Relaxed surfaces of YNi11Si (C2/m)

Miller indices refer to the conventional cell with roughly a = 4.7 Å, b = 11.6 Å, c = 6.2 Å, beta = 110.4°. A slab's termination, or an adsorbate's site, needn't be the most stable one. Unless it was free, the lattice is the bulk crystal's, which may come from another functional.

A (021) slab (33 Ni, 3 Si and 3 Y atoms, net moment 15.9 μB), relaxed in r2SCAN with the first 13 atoms held:
39
Lattice="4.6194 0 0 0.1884 8.1517 0 0 0 26.361" pbc="T T F"
Ni 2.481 4.092 11.726
Ni 2.3 0.027 12.391
Si 1.249 2.048 12.58
Ni 3.559 2.048 12.58
Ni 1.343 6.124 12.58
Ni 3.653 6.124 12.58
Ni 0.198 4.07 12.769
Ni 0.017 0.005 13.434
Ni 2.481 1.205 14.628
Ni 0.198 2.248 14.601
Y 2.498 4.097 14.618
Ni 0.178 5.945 14.635
Ni 2.515 6.989 14.608
Ni 0.19 8.142 7.916
Ni 1.198 2.018 8.494
Ni 3.53 2.031 8.53
Ni 4.687 4.081 8.478
Ni 1.266 6.106 8.496
Si 3.606 6.089 8.499
Ni 2.529 8.118 8.721
Ni 2.39 4.071 9.291
Ni 2.298 1.865 10.542
Ni 2.528 6.298 10.514
Y 0.006 0.003 10.59
Ni 4.619 2.895 10.574
Ni 0.221 5.27 10.583
Ni 0.164 0.015 15.814
Ni 0.162 4.115 16.341
Ni 3.636 2.057 16.649
Ni 1.459 6.125 16.637
Si 3.741 6.158 16.639
Ni 1.344 2.066 16.654
Ni 2.492 0.01 16.909
Ni 2.505 4.101 17.669
Ni 0.194 2.937 18.505
Ni 0.289 5.316 18.494
Y 0.192 0.048 18.647
Ni 2.498 1.949 18.688
Ni 2.675 6.281 18.658

A (11-1) slab (33 Ni, 3 Si and 3 Y atoms, net moment 15.8 μB), relaxed in r2SCAN with the first 13 atoms held:
39
Lattice="6.1959 0 0 0.9312 6.2265 0 0 0 26.2315" pbc="T T F"
Ni 5.071 4.384 11.628
Ni 1.906 1.619 12.041
Ni 1.272 4.025 12.522
Ni 4.133 0.605 12.63
Ni 5.8 2.315 12.576
Ni 3.168 5.429 12.576
Ni 3.499 3.012 13.112
Ni 0.334 0.247 13.524
Ni 1.102 2.444 14.528
Ni 2.581 0.591 14.603
Si 4.939 1.518 14.565
Ni 2.307 4.631 14.565
Y 5.405 4.631 14.565
Ni 6.175 0.028 8.085
Ni 3.607 3.182 8.534
Ni 4.004 0.815 8.558
Ni 3.094 5.53 8.577
Ni 5.807 2.299 8.704
Ni 1.348 3.972 8.654
Ni 5.328 4.707 9.016
Ni 1.896 1.692 9.31
Ni 3.107 0.009 10.546
Si 0.519 3.092 10.6
Ni 2.799 4 10.621
Ni 4.284 2.166 10.66
Y 0.93 6.217 10.697
Ni 3.329 2.775 15.618
Ni 0.2 0.039 16
Ni 4.081 0.707 16.52
Ni 5.744 2.45 16.521
Ni 1.448 3.827 16.605
Ni 3.4 5.196 16.55
Ni 1.775 1.384 17.211
Ni 5.739 4.878 17.611
Ni 5.532 0.892 18.349
Ni 1.872 5.371 18.348
Y 3.679 3.084 18.452
Si 4.097 6.224 18.519
Ni 0.607 3.015 18.607

A (110) slab (33 Ni, 3 Si and 3 Y atoms, net moment 15.2 μB), relaxed in r2SCAN with the first 13 atoms held:
39
Lattice="6.156 0 0 0.7959 6.1445 0 0 0 26.3653" pbc="T T F"
Ni 4.911 4.328 11.708
Ni 1.912 1.661 11.948
Ni 1.245 4.013 12.543
Ni 4.115 0.601 12.619
Ni 5.758 2.307 12.581
Si 3.078 5.379 12.581
Ni 3.448 2.954 13.213
Ni 0.449 0.286 13.454
Ni 4.962 1.542 14.61
Ni 1.116 2.445 14.562
Ni 2.282 4.614 14.61
Y 5.36 4.614 14.61
Ni 2.652 0.639 14.658
Ni 6.8 6.082 8.026
Si 3.886 0.702 8.513
Ni 3.399 3.017 8.488
Ni 1.181 3.821 8.477
Ni 2.899 5.357 8.506
Ni 5.588 2.202 8.562
Ni 1.693 1.504 8.954
Ni 5.096 4.551 9.14
Ni 3.027 0.033 10.523
Ni 0.442 3.041 10.506
Ni 2.703 3.963 10.59
Ni 4.224 2.158 10.653
Y 6.928 6.129 10.656
Ni 3.321 2.806 15.772
Ni 0.318 0.126 15.988
Ni 5.793 2.51 16.597
Si 1.472 3.837 16.629
Ni 4.151 0.776 16.664
Ni 3.367 5.209 16.652
Ni 1.837 1.422 17.287
Ni 5.752 4.878 17.572
Ni 5.707 0.944 18.39
Ni 1.85 5.286 18.418
Y 3.787 3.089 18.593
Ni 3.311 0.069 18.697
Ni 0.774 3.076 18.664

A (010) slab (22 Ni, 2 Si and 2 Y atoms, net moment 11.2 μB), relaxed in r2SCAN with the first 11 atoms held:
26
Lattice="4.6194 0 0 -2.1214 5.779 0 0 0 25.507" pbc="T T F"
Ni 1.155 0 10.525
Ni 3.465 0 10.525
Ni 2.327 2.043 11.353
Ni 0.171 3.736 11.353
Ni -0.01 1.323 12.108
Ni 2.508 4.456 12.108
Y 2.31 0 13.399
Si -1.061 2.889 13.399
Ni 1.249 2.889 13.399
Ni -0.01 1.323 14.691
Ni 2.508 4.456 14.691
Ni -1.061 2.889 7.661
Si 1.249 2.889 7.715
Y 0 0 7.788
Ni 2.316 1.308 8.924
Ni 0.182 4.471 8.924
Ni 0.02 2.04 9.695
Ni 2.478 3.739 9.695
Ni 2.306 2.075 15.44
Ni 0.192 3.704 15.44
Ni 1.173 0.001 16.36
Ni 1.325 5.778 16.36
Ni -0.044 1.967 17.022
Ni 2.542 3.812 17.022
Ni 2.269 1.587 17.724
Ni 0.229 4.192 17.724

A (112) slab (55 Ni, 5 Si and 5 Y atoms, net moment 27.1 μB), relaxed in r2SCAN with the first 19 atoms held:
65
Lattice="6.1959 0 0 1.9609 12.0215 0 0 0 25.6029" pbc="T T F"
Ni 0.341 1.658 11.097
Ni 4.657 9.155 11.369
Ni 6.711 5.638 11.771
Si 7.691 11.649 11.771
Ni 2.568 2.121 12.174
Ni 6.884 9.619 12.445
Ni 2.418 4.572 12.695
Ni 5.333 11.575 12.696
Ni 4.869 1.507 12.801
Y 2.752 7.517 12.801
Ni 5.85 7.517 12.801
Ni 6.366 3.459 12.907
Ni 3.085 10.463 12.908
Ni 4.815 5.416 13.158
Ni 0.974 0.892 13.429
Si 4.008 3.386 13.832
Ni 4.989 9.397 13.832
Ni 7.042 5.88 14.234
Ni 3.201 1.356 14.506
Ni 5.987 10.073 7.733
Ni 1.835 6.685 8.349
Ni 4.2 2.205 8.528
Ni 1.591 9.028 8.645
Ni 2.348 4.155 8.673
Ni 4.13 5.842 8.681
Y 2.008 11.995 8.677
Ni 5.15 12.014 8.671
Ni 6.355 3.006 8.884
Ni 5.568 7.919 8.863
Ni 4.078 9.933 9.056
Ni 6.409 5.431 9.389
Ni 2.145 1.871 9.568
Si 3.321 7.873 9.612
Ni 6.277 10.397 10.114
Ni 2.465 5.872 10.457
Ni 4.118 0.863 10.604
Ni 7.052 7.828 10.67
Ni 2.383 9.759 10.726
Ni 1.365 3.746 10.754
Y 4.435 3.785 10.776
Ni 4.82 6.685 10.842
Ni 3.854 11.725 10.816
Ni 1.644 3.314 14.772
Ni 6.917 8.339 14.76
Y 7.25 11.274 14.815
Ni 3.139 5.25 14.886
Ni 4.657 7.229 14.937
Ni 4.106 11.286 14.876
Ni 5.595 2.189 14.993
Ni 3.07 9.153 15.18
Ni 5.436 4.613 15.464
Ni 1.335 1.186 15.969
Si 2.286 7.086 15.976
Ni 5.367 9.661 16.297
Ni 1.405 5.07 16.517
Ni 3.275 0.069 16.747
Ni 6.199 7.042 16.669
Y 3.476 2.976 16.896
Ni 6.532 3.065 16.928
Ni 4.051 5.918 16.937
Ni 2.966 10.923 16.945
Ni 7.635 8.994 16.999
Ni 5.545 0.901 17.118
Ni 3.791 8.252 17.232
Si 6.85 10.89 17.732

A (131) slab (55 Ni, 5 Si and 5 Y atoms, net moment 25.9 μB), relaxed in r2SCAN with the first 24 atoms held:
65
Lattice="8.1539 0 0 3.9401 7.9568 0 0 0 26.3568" pbc="T T F"
Ni 2.023 1.995 11.598
Ni 6.1 1.995 11.598
Ni 10.3 5.92 11.585
Ni 5.841 6.028 11.61
Ni 8.127 2.939 12.381
Ni 8.053 5.433 12.653
Ni 9.202 7.919 12.747
Y 0 0 12.78
Ni 2.892 0.038 12.814
Si 1.97 3.978 12.78
Ni 6.047 3.978 12.78
Ni 4.041 2.524 12.908
Ni 3.967 5.018 13.18
Ni 6.253 1.929 13.951
Ni 1.794 2.037 13.976
Ni 5.994 5.962 13.963
Ni 10.071 5.962 13.963
Ni 8.02 6.905 14.747
Ni 4.006 1.443 15.019
Ni 5.155 3.929 15.112
Y 8.047 3.966 15.146
Ni 5.94 7.945 15.146
Si 10.017 7.945 15.146
Ni 2.785 4.004 15.18
Ni 4.145 3.011 7.924
Ni 4.034 5.543 8.047
Ni 2.054 4.003 8.104
Si 6.121 4.013 8.138
Y 8.108 7.943 8.135
Ni 7.071 0.105 8.325
Ni 8.179 2.599 8.28
Ni 1.197 0.11 8.35
Ni 8.111 4.982 8.586
Ni 10.114 6.024 9.142
Ni 2.313 1.973 9.153
Ni 5.963 2.019 9.176
Ni 6.087 6.03 9.152
Ni 4.014 6.883 10.108
Ni 8.173 1.446 10.278
Ni 9.316 3.921 10.382
Y 4.05 4.009 10.449
Si 2.117 0.012 10.465
Ni 6.139 0.004 10.451
Ni 6.913 4.05 10.485
Ni 8.076 6.533 10.543
Ni 4.083 1.083 10.782
Ni 3.928 6.481 15.281
Ni 8.081 1.062 15.451
Ni 1.949 1.996 16.327
Ni 6.015 1.982 16.324
Ni 6.128 5.889 16.332
Ni 9.832 5.963 16.353
Ni 3.97 2.909 17.213
Ni 3.895 5.405 17.41
Ni 5.025 7.916 17.375
Ni 10.857 7.941 17.38
Y 7.933 7.914 17.461
Ni 8.056 2.351 17.614
Si 5.97 3.96 17.596
Ni 10.021 3.956 17.59
Ni 7.961 5.042 17.845
Ni 2.128 1.821 18.575
Ni 5.84 1.909 18.588
Ni 5.862 6.055 18.633
Ni 10.037 6.086 18.626

A (011) slab (44 Ni, 4 Si and 4 Y atoms, net moment 22 μB), relaxed in r2SCAN with the first 21 atoms held:
52
Lattice="4.6194 0 0 -2.1214 12.869 0 0 0 25.2429" pbc="T T F"
Ni 0.171 4.986 10.616
Ni 0.178 12.309 10.703
Ni 2.508 5.984 10.921
Ni 2.481 3.506 11.36
Si 1.249 1.298 11.523
Ni 3.559 1.298 11.523
Y 0.188 7.732 11.523
Ni 2.515 11.958 11.686
Ni 2.488 9.48 12.124
Ni 0.198 3.155 12.343
Ni 0.206 10.478 12.429
Ni 1.343 5.164 12.814
Ni 3.653 5.164 12.814
Ni 0.359 12.718 13.198
Ni 2.488 7.172 13.284
Ni 0.198 0.847 13.503
Ni 2.669 11.238 13.941
Y 2.498 2.595 14.104
Ni -0.872 9.03 14.104
Si 1.437 9.03 14.104
Ni 0.206 6.821 14.268
Ni 3.533 2.532 7.728
Ni 1.214 2.557 7.701
Ni 2.489 10.037 8.214
Ni 0.062 4.508 8.254
Ni 0.177 10.979 8.328
Ni 0.164 8.641 8.831
Y 4.606 -0.001 8.916
Si -1.034 6.426 8.92
Ni 1.218 6.469 8.931
Ni 2.386 4.297 9.06
Ni 2.292 1.777 9.562
Ni 2.523 8.23 9.791
Ni -0.022 2.722 9.882
Ni -0.963 10.302 10.239
Ni 1.338 10.288 10.245
Ni 0.173 4.319 14.705
Ni 2.487 5.369 14.979
Ni 0.387 10.852 14.988
Ni 1.348 0.038 15.383
Ni 3.649 0.03 15.382
Ni 2.644 7.639 15.69
Ni 0.168 2.107 15.892
Ni 0.371 8.434 16.087
Ni 0.27 6.013 16.468
Y 2.702 10.33 16.635
Ni 1.463 3.905 16.711
Si 3.698 3.939 16.709
Ni 2.52 1.695 16.798
Ni 2.608 5.923 17.266
Ni 0.383 12.191 17.284
Ni 0.192 0.251 17.413

A (13-2) slab (55 Ni, 5 Si and 5 Y atoms, net moment 27.7 μB), relaxed in r2SCAN with the first 20 atoms held:
65
Lattice="8.1539 0 0 3.8937 8.1183 0 0 0 26.8515" pbc="T T F"
Ni 8.074 2.916 11.531
Ni 2 2.062 12.246
Si 6.077 2.062 12.246
Ni 5.795 6.158 12.204
Ni 10.253 6.084 12.287
Ni 4.08 1.208 12.96
Ni 8.006 6.782 13.231
Ni 2.054 0.065 13.405
Ni 6.131 0.065 13.405
Y 4 4.124 13.405
Ni 9.263 4.077 13.422
Ni 6.892 4.172 13.389
Ni 8.148 1.467 13.579
Ni 3.921 7.04 13.85
Ni 5.902 2.164 14.523
Ni 2.206 2.09 14.606
Ni 6.001 6.186 14.564
Si 10.078 6.186 14.564
Ni 8.081 5.333 15.279
Ni 8.113 2.788 15.55
Ni 6.209 5.897 7.802
Ni 8.129 1.052 8.673
Ni 3.957 6.519 8.667
Y 8.145 3.981 8.836
Ni 5.882 8.047 8.8
Ni 10.037 8.066 8.794
Ni 5.226 4.053 8.911
Ni 2.926 3.974 9.005
Ni 4.06 1.227 9.053
Ni 7.966 6.931 9.214
Ni 1.838 2.024 9.822
Ni 10.054 6.023 9.822
Ni 6.241 2.025 9.865
Si 5.99 6.089 9.981
Ni 3.969 5.23 10.731
Ni 4.033 2.644 10.904
Ni 2.909 0.074 11.083
Ni 6.042 4.06 11.121
Ni 10.087 4.058 11.105
Y 3.892 8.107 11.128
Ni 9.175 8.086 11.063
Ni 8.047 5.477 11.237
Ni 1.225 0.067 15.747
Y 4.128 0.151 15.736
Ni 7.006 0.192 15.728
Ni 6.057 4.185 15.723
Ni 10.126 4.192 15.703
Ni 3.977 5.628 15.905
Ni 4.035 3.04 16.148
Si 1.998 2.166 16.838
Ni 6.257 6.261 16.855
Ni 9.874 6.291 16.857
Ni 6.114 2.199 16.984
Ni 8.209 1.261 17.61
Ni 2.805 4.265 17.94
Ni 5.134 4.338 17.918
Ni 3.964 6.91 17.923
Y 8.018 4.22 18.009
Ni 2.146 0.199 18.123
Ni 6.108 0.166 18.093
Ni 4.064 1.718 18.165
Ni 8.037 7.036 18.444
Ni 1.848 2.381 19.029
Si 5.866 6.222 19.04
Ni 10.153 6.132 19.167

A (131) slab (55 Ni, 5 Si and 5 Y atoms, net moment 26.6 μB), relaxed in r2SCAN with the first 19 atoms held:
65
Lattice="8.1539 0 0 3.9401 7.9568 0 0 0 27.116" pbc="T T F"
Ni 3.967 5.018 11.585
Ni 6.253 1.929 12.357
Ni 1.794 2.037 12.381
Ni 5.994 5.962 12.369
Ni 10.071 5.962 12.369
Ni 8.02 6.905 13.153
Ni 4.006 1.443 13.425
Ni 5.155 3.929 13.518
Ni 2.785 4.004 13.586
Y 8.047 3.966 13.552
Ni 5.94 7.945 13.552
Si 10.017 7.945 13.552
Ni 3.934 6.49 13.679
Ni 8.074 1.027 13.951
Ni 1.947 1.971 14.735
Ni 6.024 1.971 14.735
Ni 6.146 5.895 14.722
Ni 9.842 6.004 14.747
Ni 3.974 2.915 15.518
Ni 5.904 2.126 7.796
Ni 4.049 6.984 8.711
Ni 8.116 1.604 8.754
Ni 10.099 7.948 8.803
Si 2.092 0.026 8.9
Y 3.988 4.005 8.878
Ni 6.883 3.977 8.974
Ni 9.168 4.1 9.137
Ni 8.069 6.601 9.078
Ni 4.08 1.072 9.199
Ni 2.014 2.041 9.908
Ni 5.87 5.967 9.941
Ni 10.337 5.953 9.942
Ni 6.11 1.953 10.021
Ni 8.121 2.904 10.906
Ni 8.044 5.414 11.059
Y 0.013 0.005 11.218
Ni 2.881 0.069 11.206
Si 1.997 3.976 11.234
Ni 6.019 3.962 11.205
Ni 9.191 7.894 11.164
Ni 4.021 2.505 11.282
Ni 3.919 5.439 15.82
Ni 6.905 0.02 15.916
Si 5.955 3.957 15.888
Ni 10.065 3.969 15.889
Ni 5.061 7.884 15.923
Y 7.932 7.924 15.905
Ni 8.052 2.475 16.043
Ni 7.967 5.021 16.225
Ni 2.122 1.93 17.09
Ni 5.77 1.946 17.107
Ni 9.988 5.967 17.074
Ni 5.918 5.913 17.195
Ni 3.853 6.906 17.89
Ni 6.879 3.837 18.047
Ni 9.185 3.933 18.147
Ni 8.028 1.419 18.172
Y 3.95 3.97 18.25
Ni 7.961 6.384 18.335
Si 5.867 7.905 18.289
Ni 9.926 7.914 18.356
Ni 3.915 1.037 18.611
Ni 10.139 5.783 19.337
Ni 1.851 2.043 19.377
Ni 6.009 2.069 19.379

A (001) slab (22 Ni, 2 Si and 2 Y atoms, net moment 10.4 μB), relaxed in r2SCAN with the first 11 atoms held:
26
Lattice="4.6194 0 0 -2.3097 5.7493 0 0 0 25.5353" pbc="T T F"
Ni 2.32 1.292 10.784
Ni 0.01 4.458 10.784
Y 0 0 12.106
Ni -1.155 2.875 12.106
Ni 1.155 2.875 12.106
Ni 2.3 1.292 13.429
Ni -0.01 4.458 13.429
Ni 0.017 2.047 14.15
Ni 2.327 3.703 14.15
Si 1.249 0 14.996
Ni 3.559 0 14.996
Ni -0.173 1.513 7.772
Ni 2.137 4.236 7.772
Ni 2.157 1.975 8.465
Ni -0.152 3.775 8.465
Si 3.332 0 9.095
Ni 1.01 0 9.186
Ni -0.018 2.067 10.071
Ni 2.292 3.682 10.071
Ni 2.475 2.033 15.844
Ni 0.165 3.716 15.844
Ni 0.189 1.307 16.561
Ni 2.498 4.442 16.561
Y 2.513 0 17.789
Ni -0.981 2.861 17.861
Ni 1.329 2.888 17.861

A (13-2) slab (55 Ni, 5 Si and 5 Y atoms, net moment 27.1 μB), relaxed in r2SCAN with the first 24 atoms held:
65
Lattice="8.1539 0 0 3.8937 8.1183 0 0 0 26.2197" pbc="T T F"
Ni 5.795 6.158 11.531
Ni 2 2.062 11.573
Si 6.077 2.062 11.573
Ni 10.253 6.084 11.614
Ni 4.08 1.208 12.287
Ni 8.006 6.782 12.558
Ni 2.054 0.065 12.732
Ni 6.131 0.065 12.732
Y 4 4.124 12.732
Ni 9.263 4.077 12.748
Ni 6.892 4.172 12.715
Ni 8.148 1.467 12.906
Ni 3.921 7.04 13.176
Ni 5.902 2.164 13.85
Ni 2.206 2.09 13.933
Ni 6.001 6.186 13.891
Si 10.078 6.186 13.891
Ni 8.081 5.333 14.606
Ni 8.113 2.788 14.876
Ni 6.999 0.178 15.034
Ni 1.215 0.083 15.067
Y 4.107 0.13 15.05
Ni 6.054 4.189 15.05
Ni 10.131 4.189 15.05
Ni 8.115 1.04 8.003
Ni 3.912 6.569 8.049
Ni 10 8.064 8.14
Y 8.091 3.998 8.202
Ni 5.87 8.043 8.18
Ni 2.874 3.987 8.324
Ni 5.175 3.997 8.317
Ni 4.031 1.235 8.389
Ni 7.942 6.974 8.69
Ni 1.807 2.045 9.142
Ni 6.237 2.016 9.203
Si 5.956 6.02 9.16
Ni 10.021 6.019 9.158
Ni 3.957 5.229 10.062
Ni 4.016 2.642 10.232
Ni 2.894 0.09 10.424
Ni 10.075 4.059 10.437
Ni 9.187 8.104 10.428
Ni 6.035 4.061 10.465
Y 3.897 8.096 10.462
Ni 8.035 5.442 10.596
Ni 8.071 2.899 10.85
Ni 3.985 5.622 15.244
Ni 4.032 3.029 15.436
Ni 6.101 2.148 16.213
Si 2.004 2.156 16.181
Ni 6.231 6.252 16.19
Ni 9.899 6.304 16.181
Ni 8.177 1.307 17.041
Ni 3.966 6.934 17.248
Ni 5.216 4.215 17.341
Ni 2.86 4.267 17.273
Y 8.078 4.281 17.305
Ni 2.14 0.202 17.441
Ni 6.093 0.172 17.467
Ni 4.06 1.774 17.531
Ni 8.018 7.052 17.774
Ni 1.807 2.398 18.373
Si 5.846 6.188 18.361
Ni 6.342 2.302 18.454
Ni 10.165 6.133 18.489

A (11-2) slab (44 Ni, 4 Si and 4 Y atoms, net moment 21.1 μB), relaxed in r2SCAN with the first 21 atoms held:
52
Lattice="6.1959 0 0 2.6533 8.7759 0 0 0 26.3589" pbc="T T F"
Ni 1.102 0.392 11.246
Ni 5.064 5.163 11.544
Ni 2.837 6.334 11.478
Ni 7.461 4.439 12.178
Ni 2.307 2.324 12.271
Y 5.405 2.324 12.271
Ni 6.732 6.712 12.271
Ni 3.349 0.21 12.363
Ni 8.399 8.261 12.997
Ni 4.431 7.091 13.064
Ni 3.512 4.256 13.295
Ni 1.446 0.711 13.682
Si 5.871 5.099 13.682
Ni 2.033 5.942 14.068
Ni 1.115 3.108 14.3
Ni 3.342 1.937 14.366
Ni 5.739 1.213 15
Ni 5.01 3.486 15.093
Ni 3.238 7.874 15.093
Y 6.336 7.874 15.093
Ni 4.281 5.76 15.186
Ni 4.5 1.918 7.836
Si 6.764 2.627 8.063
Ni 4.896 7.296 8.081
Ni 2.778 3.298 8.586
Ni 1.86 0.811 8.737
Ni 6.757 8.476 8.759
Y 7.142 5.545 9.375
Ni 4.016 5.573 9.354
Ni 2.988 7.703 9.385
Ni 5.117 3.493 9.527
Ni 5.78 1.167 9.565
Ni 3.468 1.56 10.28
Ni 1.205 2.764 10.27
Ni 5.242 7.47 10.446
Ni 3.171 3.967 10.837
Si 7.571 8.292 10.87
Ni 6.677 5.027 15.847
Ni 2.709 3.864 15.909
Ni 1.805 1.078 16.058
Si 4.155 1.881 16.487
Ni 2.397 6.239 16.586
Ni 6.527 2.757 16.891
Ni 8.234 8.561 17.136
Ni 4.313 7.558 17.177
Ni 6.559 6.738 17.626
Ni 3.337 0.254 17.853
Ni 1.428 4.591 17.94
Y 4.564 4.72 17.86
Ni 2.642 2.578 17.992
Ni 1.051 0.878 18.299
Ni 5.051 1.815 18.503

A (11-1) slab (33 Ni, 3 Si and 3 Y atoms, net moment 16.1 μB), relaxed in r2SCAN with the first 15 atoms held:
39
Lattice="6.1959 0 0 0.9312 6.2265 0 0 0 26.8224" pbc="T T F"
Ni 5.071 4.384 11.216
Ni 1.906 1.619 11.628
Ni 1.272 4.025 12.109
Ni 4.133 0.605 12.218
Ni 5.8 2.315 12.164
Ni 3.168 5.429 12.164
Ni 3.499 3.012 12.699
Ni 0.334 0.247 13.112
Ni 1.102 2.444 14.115
Ni 2.581 0.591 14.19
Si 4.939 1.518 14.153
Ni 2.307 4.631 14.153
Y 5.405 4.631 14.153
Ni 3.349 2.788 15.194
Ni 0.184 0.023 15.607
Ni 3.557 3.117 7.964
Ni 4.067 0.716 8.173
Ni 3.043 5.544 8.177
Ni 5.847 2.23 8.283
Ni 1.279 4.008 8.261
Ni 5.172 4.527 8.828
Ni 1.993 1.763 9.029
Ni 3.106 0.006 10.152
Ni 4.322 2.179 10.186
Si 0.509 3.091 10.189
Ni 2.818 4.012 10.154
Y 0.932 6.211 10.172
Ni 4.072 0.711 16.119
Ni 5.725 2.455 16.114
Ni 1.436 3.823 16.157
Ni 3.384 5.211 16.175
Ni 1.775 1.416 16.679
Ni 5.73 4.867 17.184
Ni 5.566 0.877 17.96
Ni 1.821 5.263 17.97
Y 3.675 3.044 18.093
Ni 0.635 3.023 18.2
Si 4.192 6.199 18.161
Ni 1.55 1.059 19.014

A (13-1) slab (44 Ni, 4 Si and 4 Y atoms, net moment 21.6 μB), relaxed in r2SCAN with the first 21 atoms held:
52
Lattice="6.2958 0 0 -2.7494 8.5737 0 0 0 26.5099" pbc="T T F"
Ni 2.58 1.183 11.366
Ni -1.539 5.981 11.53
Ni 0.747 7.074 11.559
Ni 2.336 5.188 12.246
Si 1.315 3.146 12.351
Y 4.463 3.146 12.351
Ni 3.088 7.432 12.351
Ni 0.294 1.103 12.457
Ni -0.867 7.791 13.144
Ni 4.169 0.311 13.173
Ni 0.05 5.108 13.337
Ni 2.231 1.573 13.773
Ni 4.005 5.86 13.773
Ni 1.664 6.612 14.21
Ni 0.294 2.835 14.373
Ni 2.58 3.928 14.403
Ni 4.169 2.043 15.089
Y 0 0 15.195
Si 3.148 0 15.195
Ni -1.375 4.287 15.195
Ni -0.623 6.531 15.3
Ni -0.639 2.664 7.997
Ni 2.982 3.57 8.069
Ni -1.449 7.835 8.184
Ni 0.794 4.286 8.725
Ni 5.748 0.509 8.797
Ni 1.681 1.597 8.848
Si -0.435 6.253 9.42
Ni 0.504 8.326 9.412
Ni 3.997 1.997 9.464
Y 2.666 6.288 9.494
Ni 4.72 4.286 9.556
Ni 0.044 2.365 10.331
Ni 2.365 3.478 10.344
Ni -1.756 8.231 10.516
Ni 4.902 0.435 10.937
Ni 0.369 4.718 10.975
Ni 0.956 4.651 15.981
Ni 3.262 5.767 15.975
Ni 1.865 1.992 16.149
Ni -0.48 2.7 16.628
Ni 1.289 6.989 16.694
Ni 3.449 3.544 17.059
Ni 4.4 0.721 17.206
Ni -0.662 8.286 17.237
Ni 3.338 7.418 17.8
Ni 0.394 1.108 18.039
Si 2.259 5.346 17.967
Y -0.893 5.46 17.958
Ni 1.141 3.429 18.152
Ni 2.693 1.705 18.434
Ni 4.951 2.579 18.717

A (20-1) slab (55 Ni, 5 Si and 5 Y atoms, net moment 26.9 μB), relaxed in r2SCAN with the first 17 atoms held:
65
Lattice="8.1539 0 0 -0.0464 8.1538 0 0 0 26.8425" pbc="T T F"
Ni 2.16 1.906 12.267
Ni 6.237 1.906 12.267
Si 2.137 5.983 12.267
Ni 6.214 5.983 12.267
Ni 4.219 1.026 13.372
Y 4.214 3.918 13.421
Ni 7.106 3.929 13.372
Ni 0.14 6.147 13.368
Ni 1.962 7.979 13.368
Ni 0.134 1.689 13.474
Ni 1.322 3.907 13.47
Ni 4.208 6.809 13.47
Ni 6.42 8.011 13.474
Ni 2.214 1.853 14.575
Si 6.291 1.853 14.575
Ni 2.19 5.93 14.575
Ni 6.267 5.93 14.575
Ni 6.049 5.868 7.7
Si 2.123 5.924 7.809
Ni 0.026 6.236 8.653
Ni 1.879 8.045 8.743
Ni 0.062 1.744 8.849
Y 4.121 3.889 8.837
Ni 4.081 6.746 8.845
Ni 6.391 8.063 8.82
Ni 1.253 4.034 8.989
Ni 7.073 3.989 9.001
Ni 4.217 0.901 9.147
Ni 2.159 1.948 9.857
Si 6.199 1.933 9.876
Ni 6.179 6.01 9.94
Ni 2.046 6.065 10.024
Ni 4.186 2.168 11.111
Ni 0.103 2.764 11.091
Ni 5.967 3.944 11.102
Ni 0.073 5.14 11.11
Y 0.074 8.039 11.092
Ni 2.956 8.057 11.087
Ni 2.335 3.974 11.162
Ni 4.142 5.785 11.151
Ni 5.342 8.028 11.157
Ni 4.286 2.045 15.651
Ni 2.481 3.865 15.741
Ni 6.084 3.853 15.669
Ni 0.177 5.062 15.674
Ni 3.032 7.935 15.688
Y 0.157 7.956 15.733
Ni 5.429 7.952 15.72
Ni 0.198 2.683 15.807
Ni 4.242 5.684 15.766
Si 2.218 5.888 16.868
Ni 6.33 5.918 16.896
Ni 2.276 1.809 16.978
Ni 6.32 1.787 16.955
Ni 4.291 0.74 17.641
Ni 1.355 3.883 17.829
Ni 7.208 3.883 17.799
Ni 0.214 1.612 18.03
Y 4.323 3.69 17.984
Ni 4.273 6.632 18.032
Ni 2.02 7.858 17.996
Ni 0.23 6.101 18.062
Ni 6.498 7.896 18.089
Ni 2.397 5.658 19.083
Ni 6.203 5.677 19.127

A (130) slab (44 Ni, 4 Si and 4 Y atoms, net moment 20.8 μB), relaxed in r2SCAN with the first 21 atoms held:
52
Lattice="6.156 0 0 2.3878 8.6813 0 0 0 26.5923" pbc="T T F"
Ni 3.504 1.354 11.281
Ni 5.096 7.314 11.476
Ni 7.299 6.064 11.574
Ni 3.633 5.395 12.165
Y 1.592 3.249 12.337
Ni 4.67 3.249 12.337
Ni 2.786 7.59 12.337
Ni 5.707 1.104 12.51
Ni 2.041 0.435 13.101
Ni 6.632 7.866 13.199
Ni 5.836 5.144 13.394
Si 3.874 1.625 13.773
Ni 1.99 5.965 13.773
Ni 4.3 6.786 14.153
Ni 3.504 4.065 14.348
Ni 5.707 2.814 14.445
Ni 2.041 2.146 15.037
Y 0 0 15.209
Ni 3.078 0 15.209
Ni 1.194 4.341 15.209
Ni 6.503 6.536 15.382
Ni 6.706 2.846 7.908
Ni 2.917 3.754 8.042
Si 7.045 8.263 8.226
Ni 0.34 0.654 8.733
Ni 4.301 1.843 8.679
Ni 5.169 4.334 8.686
Ni 5.174 8.639 9.333
Y 3.183 6.505 9.414
Ni 6.237 6.485 9.353
Ni 2.029 2.161 9.494
Ni 1.238 4.392 9.661
Ni 3.584 3.712 10.277
Ni 5.831 2.447 10.359
Ni 7.414 8.35 10.57
Ni 1.176 0.545 10.913
Si 5.49 4.893 10.924
Ni 2.844 5.842 15.974
Ni 5.053 4.623 16.069
Ni 4.251 1.93 16.216
Ni 6.583 2.697 16.653
Si 4.666 7.086 16.697
Ni 2.74 3.561 17.034
Ni 1.908 0.783 17.176
Ni 6.516 8.284 17.345
Ni 2.689 7.579 17.748
Y 6.978 5.455 18.02
Ni 5.77 1.1 18.096
Ni 3.889 5.457 18.06
Ni 5.004 3.402 18.191
Ni 3.511 1.699 18.537
Ni 1.289 2.602 18.755
